Relaxed structures: Al0.4375Ga0.5625N/In0.125Ga0.875N on GaN(0001)

Each layer is strained to the substrate's lattice, and an alloy is one quasirandom cell.

A superlattice of the two layers (Al12Ga32In4N48), relaxed in r2SCAN:
96
Lattice="6.364 0 0 -3.182 5.5114 0 0 0 31.0742" pbc="T T T"
N 3.225 3.695 0.613
N 1.563 0.88 0.671
N 4.803 0.925 0.657
N -0.037 3.653 0.842
Al 0.005 1.814 1.291
Ga 3.18 1.837 1.259
Al -1.605 4.593 1.315
Ga 1.614 4.589 1.306
N 0.033 1.834 3.184
N 3.144 1.857 3.21
N -1.61 4.593 3.209
N 1.604 4.552 3.245
Al 1.589 0.912 3.794
Ga 4.77 0.919 3.813
Al -0.008 3.664 3.76
Al 3.185 3.667 3.812
N 1.629 0.935 5.684
N 3.182 3.627 5.693
N -0.005 3.671 5.651
N 4.734 0.936 5.753
Ga 0.007 1.839 6.313
Al 3.172 1.839 6.329
Ga -1.591 4.589 6.311
Ga 1.587 4.579 6.323
N 3.173 1.878 8.227
N 0.003 1.841 8.251
N -1.625 4.575 8.26
N 1.619 4.57 8.277
Ga 1.591 0.918 8.88
Ga 4.767 0.924 8.868
Ga -0.008 3.676 8.889
Al 3.184 3.672 8.858
N 3.222 3.7 10.745
N 1.555 0.901 10.836
N 4.809 0.945 10.82
N -0.038 3.657 10.843
Al 0.004 1.844 11.428
Ga 3.18 1.855 11.402
Al -1.599 4.592 11.41
Ga 1.602 4.588 11.405
N 0.036 1.865 13.326
N 3.146 1.876 13.337
N -1.601 4.593 13.309
N 1.601 4.553 13.348
Al 1.604 0.914 13.896
Ga 4.758 0.923 13.913
Al -0.006 3.696 13.907
Al 3.189 3.68 13.932
N 1.69 0.875 15.765
N 4.677 0.88 15.833
N 3.185 3.671 15.833
N -0.003 3.788 15.789
In 0.012 1.838 16.535
Ga 3.173 1.836 16.517
Ga -1.596 4.612 16.478
Ga 1.597 4.603 16.483
N -1.683 4.656 18.432
N 1.681 4.651 18.435
N 3.177 1.836 18.51
N 0.001 1.742 18.634
Ga 3.182 3.687 19.139
Ga 1.598 0.906 19.204
Ga 4.763 0.906 19.194
In -0.002 3.718 19.24
N 3.183 3.674 21.125
N 1.597 0.902 21.173
N 4.767 0.902 21.166
N 0 3.671 21.35
Ga -0.001 1.808 21.846
Ga 3.183 1.84 21.797
Ga -1.615 4.589 21.855
Ga 1.616 4.59 21.852
N 0 1.825 23.814
N 3.184 1.847 23.752
N -1.609 4.589 23.799
N 1.612 4.59 23.797
Ga 1.613 0.915 24.416
Ga 4.753 0.914 24.419
Ga 0.002 3.688 24.41
Ga 3.183 3.662 24.454
N 1.696 0.876 26.347
N 4.671 0.875 26.352
N 3.183 3.663 26.417
N 0.003 3.785 26.362
Ga -1.593 4.609 27.034
Ga 1.597 4.608 27.042
In 0.003 1.829 27.08
Ga 3.183 1.828 27.082
N -1.679 4.656 28.984
N 1.685 4.653 28.999
N 3.182 1.832 29.078
N 0.004 1.741 29.183
Ga 3.19 3.688 29.703
Ga 1.598 0.901 29.766
Ga 4.77 0.908 29.762
In -0.001 3.715 29.795

A superlattice of the two layers (Al11Ga34In3N48), relaxed in r2SCAN:
96
Lattice="6.364 0 0 -3.182 5.5114 0 0 0 31.0742" pbc="T T T"
N 3.143 1.857 0.633
N 0.035 1.836 0.664
N -1.606 4.593 0.691
N 1.606 4.552 0.671
Al 0 3.668 1.219
Al 1.596 0.916 1.251
Ga 4.765 0.917 1.255
Al 3.182 3.663 1.257
N 1.633 0.936 3.143
N 3.182 3.624 3.144
N 0.001 3.672 3.11
N 4.733 0.935 3.203
Ga 0.008 1.838 3.769
Al 3.175 1.839 3.79
Ga -1.59 4.587 3.768
Ga 1.591 4.579 3.783
N 0.004 1.839 5.712
N 3.176 1.877 5.69
N -1.624 4.572 5.722
N 1.622 4.567 5.74
Ga 1.593 0.915 6.343
Ga 4.769 0.921 6.331
Al 3.186 3.67 6.329
Ga -0.006 3.674 6.353
N 3.223 3.696 8.222
N 1.557 0.896 8.3
N 4.809 0.94 8.285
N -0.037 3.655 8.31
Al 0.005 1.839 8.888
Ga 3.181 1.847 8.875
Al -1.595 4.591 8.887
Ga 1.601 4.587 8.881
N 0.037 1.857 10.78
N 3.147 1.862 10.813
N -1.594 4.592 10.793
N 1.597 4.552 10.831
Al 1.593 0.919 11.381
Ga 4.772 0.926 11.398
Al -0.004 3.672 11.386
Al 3.19 3.671 11.399
N 1.634 0.942 13.273
N 4.735 0.944 13.338
N 3.188 3.625 13.284
N -0.001 3.672 13.282
Ga 0.01 1.823 13.918
Al 3.177 1.839 13.934
Ga -1.603 4.603 13.912
Ga 1.608 4.593 13.917
N 0.004 1.731 15.849
N -1.682 4.647 15.845
N 1.683 4.643 15.85
N 3.179 1.836 15.853
Ga 1.589 0.918 16.539
Ga 4.776 0.918 16.531
Ga 3.183 3.675 16.532
In -0.001 3.675 16.589
N 1.588 0.918 18.518
N 4.777 0.919 18.513
N 3.183 3.675 18.503
N 0 3.673 18.702
Ga 0 1.817 19.221
Ga 3.183 1.841 19.156
Ga -1.613 4.601 19.205
Ga 1.614 4.601 19.202
N 3.182 1.848 21.114
N -0.001 1.831 21.186
N -1.609 4.597 21.154
N 1.608 4.598 21.152
Ga 1.612 0.919 21.783
Ga 4.751 0.918 21.784
Ga 0 3.696 21.773
Ga 3.181 3.669 21.809
N 1.692 0.879 23.717
N 4.67 0.878 23.717
N 0 3.789 23.728
N 3.181 3.667 23.777
Ga 3.181 1.832 24.446
Ga -1.597 4.611 24.405
Ga 1.595 4.611 24.408
In -0.001 1.833 24.453
N 3.181 1.835 26.442
N -1.684 4.654 26.36
N 1.68 4.654 26.365
N -0.002 1.74 26.56
Ga 1.598 0.904 27.129
Ga 4.763 0.906 27.133
Ga 3.181 3.687 27.073
In -0.003 3.717 27.171
N 1.598 0.899 29.1
N 4.764 0.901 29.109
N 3.182 3.672 29.065
N -0.004 3.672 29.284
Ga 3.177 1.836 29.742
Ga 0.002 1.805 29.776
Ga -1.616 4.592 29.804
Ga 1.613 4.589 29.794
